Relaxed structures from a DFT study of SiHI3 adsorbed on Si-terminated C54-TiSi2(111)

They can include metastable forms and reference structures, such as a clean host or a free molecule. Learned potentials proposed many of the starting structures, and made any amorphous part.

A slab (HI3Si49Ti24), relaxed in rev-vdW-DF2 with the first 30 atoms held:
77
Lattice="11.8869 0 0 -3.2621 11.4608 0 0 0 25" pbc="T T F"
Si 0.07 2.651 6
Si 6.014 2.651 6
Si 2.945 6.471 6
Si 8.889 6.471 6
Si -0.123 10.292 6
Si 5.82 10.292 6
Si 3.042 1.896 6.934
Si 8.986 1.896 6.934
Si -0.026 5.716 6.934
Si 5.917 5.716 6.934
Si 2.849 9.536 6.934
Si 8.792 9.536 6.934
Ti 5.072 0.384 7.256
Ti 11.016 0.384 7.256
Ti 2.004 4.204 7.256
Ti 7.947 4.204 7.256
Ti -1.065 8.024 7.256
Ti 4.879 8.024 7.256
Ti -0.968 3.448 8.19
Ti 4.975 3.448 8.19
Ti 1.907 7.269 8.19
Ti 7.85 7.269 8.19
Ti -1.162 11.089 8.19
Ti 4.782 11.089 8.19
Si 1.062 1.936 8.512
Si 7.005 1.936 8.512
Si 3.937 5.757 8.512
Si 9.88 5.757 8.512
Si 0.868 9.577 8.512
Si 6.812 9.577 8.512
Si -2.154 8.868 9.441
Si 3.993 1.209 9.46
Si 9.938 1.213 9.455
Si 0.932 5.026 9.457
Si 6.867 5.026 9.454
Si 3.811 8.854 9.452
Si 8.857 3.449 9.721
Si 2.929 3.457 9.744
Si -0.173 7.27 9.736
Si 5.805 7.277 9.729
Si 2.728 11.092 9.723
Si 8.674 11.106 9.732
Si -0.038 2.686 10.544
Si 5.886 2.704 10.544
Si 2.872 6.541 10.523
Si 8.773 6.56 10.542
Si -0.26 10.327 10.539
Si 5.692 10.355 10.544
Ti 1.998 1.173 11.149
Ti 7.931 1.189 11.116
Ti -1.097 4.977 11.094
Ti 1.82 8.836 11.133
Ti 7.722 8.842 11.102
Ti 4.878 5.013 11.154
Ti 4.947 0.443 11.885
Ti 10.873 0.438 11.897
Ti 7.794 4.241 11.89
Ti 1.871 4.262 11.907
Ti 4.753 8.087 11.885
Ti -1.201 8.079 12.002
Si 9.756 2.732 12.238
Si 0.738 6.528 12.183
Si 3.822 2.744 12.26
Si 6.747 6.59 12.262
Si -2.305 10.377 12.252
Si 3.649 10.395 12.266
Si 0.189 2.636 12.91
Si 6.147 2.592 12.912
Si 9.078 6.234 12.891
Si 3.054 6.455 12.894
Si 6 10.204 12.91
Si 0.048 10.289 12.936
H -0.104 7.399 13.346
Si -1.724 8.107 14.541
I 8.04 9.017 15.611
I -1.438 5.886 15.805
I 0.093 9.55 15.822

A slab (HI3Si49Ti24), relaxed in rev-vdW-DF2 with the first 30 atoms held:
77
Lattice="11.8869 0 0 -3.2621 11.4608 0 0 0 25" pbc="T T F"
Si 0.07 2.651 6
Si 6.014 2.651 6
Si 2.945 6.471 6
Si 8.889 6.471 6
Si -0.123 10.292 6
Si 5.82 10.292 6
Si 3.042 1.896 6.934
Si 8.986 1.896 6.934
Si -0.026 5.716 6.934
Si 5.917 5.716 6.934
Si 2.849 9.536 6.934
Si 8.792 9.536 6.934
Ti 5.072 0.384 7.256
Ti 11.016 0.384 7.256
Ti 2.004 4.204 7.256
Ti 7.947 4.204 7.256
Ti -1.065 8.024 7.256
Ti 4.879 8.024 7.256
Ti -0.968 3.448 8.19
Ti 4.975 3.448 8.19
Ti 1.907 7.269 8.19
Ti 7.85 7.269 8.19
Ti -1.162 11.089 8.19
Ti 4.782 11.089 8.19
Si 1.062 1.936 8.512
Si 7.005 1.936 8.512
Si 3.937 5.757 8.512
Si 9.88 5.757 8.512
Si 0.868 9.577 8.512
Si 6.812 9.577 8.512
Si 3.997 1.21 9.459
Si 9.942 1.211 9.459
Si 0.928 5.03 9.459
Si 6.873 5.03 9.457
Si -2.139 8.85 9.458
Si 3.803 8.851 9.457
Si 2.92 3.451 9.735
Si 8.865 3.453 9.736
Si -0.148 7.273 9.737
Si 5.798 7.271 9.734
Si 2.727 11.093 9.737
Si 8.671 11.092 9.736
Si -0.049 2.702 10.54
Si 5.895 2.702 10.541
Si 2.821 6.522 10.532
Si 8.768 6.521 10.539
Si -0.243 10.341 10.543
Si 5.698 10.346 10.534
Ti 1.993 1.183 11.129
Ti 7.936 1.185 11.127
Ti -1.076 5.004 11.131
Ti 4.865 5.003 11.12
Ti 1.801 8.824 11.129
Ti 7.741 8.824 11.122
Ti 4.925 0.448 11.903
Ti 10.869 0.451 11.899
Ti 1.857 4.269 11.899
Ti 7.8 4.271 11.899
Ti -1.214 8.09 11.902
Ti 4.731 8.092 11.891
Si 3.808 2.753 12.266
Si 9.75 2.752 12.265
Si 0.74 6.574 12.268
Si 6.676 6.572 12.262
Si -2.333 10.391 12.268
Si 3.619 10.396 12.262
Si 0.199 2.607 12.901
Si 6.144 2.608 12.902
Si 3.079 6.424 12.89
Si 9.008 6.435 12.901
Si 0.008 10.244 12.904
Si 5.956 10.241 12.896
I 5.233 5.284 15.887
I 7.39 8.686 16.012
I 3.349 8.866 16.047
Si 5.322 7.581 16.753
H 5.334 7.528 18.236

A slab (HI3Si49Ti24), relaxed in rev-vdW-DF2 with the first 30 atoms held:
77
Lattice="11.8869 0 0 -3.2621 11.4608 0 0 0 25" pbc="T T F"
Si 0.07 2.651 6
Si 6.014 2.651 6
Si 2.945 6.471 6
Si 8.889 6.471 6
Si -0.123 10.292 6
Si 5.82 10.292 6
Si 3.042 1.896 6.934
Si 8.986 1.896 6.934
Si -0.026 5.716 6.934
Si 5.917 5.716 6.934
Si 2.849 9.536 6.934
Si 8.792 9.536 6.934
Ti 5.072 0.384 7.256
Ti 11.016 0.384 7.256
Ti 2.004 4.204 7.256
Ti 7.947 4.204 7.256
Ti -1.065 8.024 7.256
Ti 4.879 8.024 7.256
Ti -0.968 3.448 8.19
Ti 4.975 3.448 8.19
Ti 1.907 7.269 8.19
Ti 7.85 7.269 8.19
Ti -1.162 11.089 8.19
Ti 4.782 11.089 8.19
Si 1.062 1.936 8.512
Si 7.005 1.936 8.512
Si 3.937 5.757 8.512
Si 9.88 5.757 8.512
Si 0.868 9.577 8.512
Si 6.812 9.577 8.512
Si 0.914 5.048 9.441
Si 4 1.206 9.457
Si 9.936 1.205 9.455
Si 6.88 5.034 9.452
Si 3.799 8.849 9.46
Si -2.143 8.854 9.455
Si 2.896 3.45 9.736
Si 8.874 3.456 9.729
Si -0.144 7.286 9.732
Si 5.797 7.271 9.724
Si 2.735 11.098 9.743
Si 8.664 11.089 9.721
Si -0.045 2.74 10.542
Si 5.941 2.721 10.523
Si 2.808 6.508 10.539
Si 8.76 6.534 10.544
Si -0.231 10.326 10.544
Si 5.693 10.344 10.544
Ti 1.972 1.156 11.094
Ti -1.097 5.021 11.103
Ti 4.888 5.015 11.133
Ti 1.804 8.813 11.148
Ti 7.738 8.829 11.116
Ti 7.946 1.193 11.153
Ti 4.94 0.441 11.907
Ti 10.862 0.42 11.89
Ti 7.82 4.267 11.885
Ti -1.208 8.078 11.897
Ti 4.753 8.083 11.885
Ti 1.867 4.258 12.003
Si 3.806 2.707 12.183
Si -2.325 10.373 12.238
Si 9.814 2.769 12.262
Si 0.764 6.556 12.251
Si 6.716 6.575 12.267
Si 3.628 10.384 12.26
Si 0.258 2.415 12.889
Si 6.122 2.633 12.894
Si 9.068 6.383 12.91
Si 3.117 6.467 12.937
Si 5.954 10.232 12.912
Si -0.005 10.276 12.91
H 2.966 3.579 13.345
Si 1.347 4.277 14.544
I -0.771 5.195 15.614
I 1.636 2.058 15.81
I 3.166 5.723 15.822

A slab (HI3Si49Ti24), relaxed in rev-vdW-DF2 with the first 30 atoms held:
77
Lattice="11.8869 0 0 -3.2621 11.4608 0 0 0 25" pbc="T T F"
Si 0.07 2.651 6
Si 6.014 2.651 6
Si 2.945 6.471 6
Si 8.889 6.471 6
Si -0.123 10.292 6
Si 5.82 10.292 6
Si 3.042 1.896 6.934
Si 8.986 1.896 6.934
Si -0.026 5.716 6.934
Si 5.917 5.716 6.934
Si 2.849 9.536 6.934
Si 8.792 9.536 6.934
Ti 5.072 0.384 7.256
Ti 11.016 0.384 7.256
Ti 2.004 4.204 7.256
Ti 7.947 4.204 7.256
Ti -1.065 8.024 7.256
Ti 4.879 8.024 7.256
Ti -0.968 3.448 8.19
Ti 4.975 3.448 8.19
Ti 1.907 7.269 8.19
Ti 7.85 7.269 8.19
Ti -1.162 11.089 8.19
Ti 4.782 11.089 8.19
Si 1.062 1.936 8.512
Si 7.005 1.936 8.512
Si 3.937 5.757 8.512
Si 9.88 5.757 8.512
Si 0.868 9.577 8.512
Si 6.812 9.577 8.512
Si 3.996 1.213 9.457
Si 9.923 1.225 9.453
Si 0.929 5.03 9.457
Si 6.87 5.032 9.456
Si -2.146 8.854 9.461
Si 3.802 8.852 9.454
Si 2.923 3.453 9.728
Si 8.864 3.461 9.74
Si -0.15 7.272 9.737
Si 5.791 7.269 9.727
Si 2.729 11.098 9.737
Si 8.647 11.107 9.738
Si -0.061 2.693 10.516
Si 5.896 2.701 10.542
Si 2.825 6.52 10.542
Si 8.765 6.518 10.547
Si -0.218 10.36 10.544
Si 5.701 10.352 10.507
Ti 1.994 1.196 11.133
Ti 7.936 1.179 11.14
Ti -1.076 5.001 11.132
Ti 4.866 5.004 11.118
Ti 1.798 8.819 11.121
Ti 7.731 8.823 11.129
Ti 4.917 0.453 11.897
Ti 1.887 4.29 11.883
Ti 7.79 4.272 11.896
Ti -1.199 8.075 11.907
Ti 4.723 8.083 11.891
Ti 10.889 0.454 12.005
Si -2.286 10.367 12.156
Si 3.808 2.756 12.272
Si 9.737 2.764 12.268
Si 0.748 6.566 12.266
Si 6.682 6.571 12.256
Si 3.581 10.384 12.265
Si 5.901 10.221 12.841
Si 6.144 2.605 12.904
Si 0.183 2.719 12.854
Si 3.086 6.431 12.906
Si 9.019 6.431 12.908
Si 0.03 10.224 12.913
I 11.603 0.051 15.05
I 7.675 0.597 15.931
I 10.229 3.728 16.167
Si 9.951 1.314 16.48
H 10.268 0.97 17.892

A slab (HI3Si49Ti24), relaxed in rev-vdW-DF2 with the first 30 atoms held:
77
Lattice="11.8869 0 0 -3.2621 11.4608 0 0 0 25" pbc="T T F"
Si 0.07 2.651 6
Si 6.014 2.651 6
Si 2.945 6.471 6
Si 8.889 6.471 6
Si -0.123 10.292 6
Si 5.82 10.292 6
Si 3.042 1.896 6.934
Si 8.986 1.896 6.934
Si -0.026 5.716 6.934
Si 5.917 5.716 6.934
Si 2.849 9.536 6.934
Si 8.792 9.536 6.934
Ti 5.072 0.384 7.256
Ti 11.016 0.384 7.256
Ti 2.004 4.204 7.256
Ti 7.947 4.204 7.256
Ti -1.065 8.024 7.256
Ti 4.879 8.024 7.256
Ti -0.968 3.448 8.19
Ti 4.975 3.448 8.19
Ti 1.907 7.269 8.19
Ti 7.85 7.269 8.19
Ti -1.162 11.089 8.19
Ti 4.782 11.089 8.19
Si 1.062 1.936 8.512
Si 7.005 1.936 8.512
Si 3.937 5.757 8.512
Si 9.88 5.757 8.512
Si 0.868 9.577 8.512
Si 6.812 9.577 8.512
Si 3.996 1.21 9.454
Si 9.934 1.214 9.459
Si 0.927 5.033 9.456
Si 6.854 5.046 9.455
Si -2.141 8.85 9.457
Si 3.801 8.85 9.456
Si 2.923 3.457 9.737
Si 8.839 3.467 9.735
Si -0.146 7.273 9.725
Si 5.794 7.282 9.743
Si 2.723 11.088 9.726
Si 8.667 11.093 9.735
Si -0.027 2.718 10.543
Si 5.897 2.713 10.516
Si 2.827 6.519 10.543
Si 8.759 6.509 10.511
Si -0.246 10.338 10.54
Si 5.696 10.334 10.546
Ti 1.994 1.177 11.123
Ti 7.927 1.178 11.122
Ti -1.077 5.014 11.132
Ti 4.865 4.999 11.143
Ti 1.797 8.823 11.117
Ti 7.74 8.819 11.136
Ti 4.915 0.436 11.888
Ti 10.879 0.429 11.904
Ti 1.849 4.267 11.898
Ti -1.183 8.11 11.879
Ti 4.715 8.09 11.899
Ti 7.824 4.265 12.008
Si 9.801 2.724 12.151
Si 3.782 2.741 12.267
Si 0.739 6.575 12.263
Si 6.65 6.578 12.287
Si -2.322 10.384 12.262
Si 3.612 10.39 12.256
Si 8.97 6.563 12.844
Si 0.235 2.556 12.908
Si 6.102 2.552 12.851
Si 3.07 6.421 12.907
Si 0.014 10.247 12.906
Si 5.946 10.25 12.907
H -0.759 5.007 14.344
I 8.177 3.836 15.087
Si 10.442 4.821 15.655
I -1.7 6.988 16.77
I -0.17 3.219 17.003
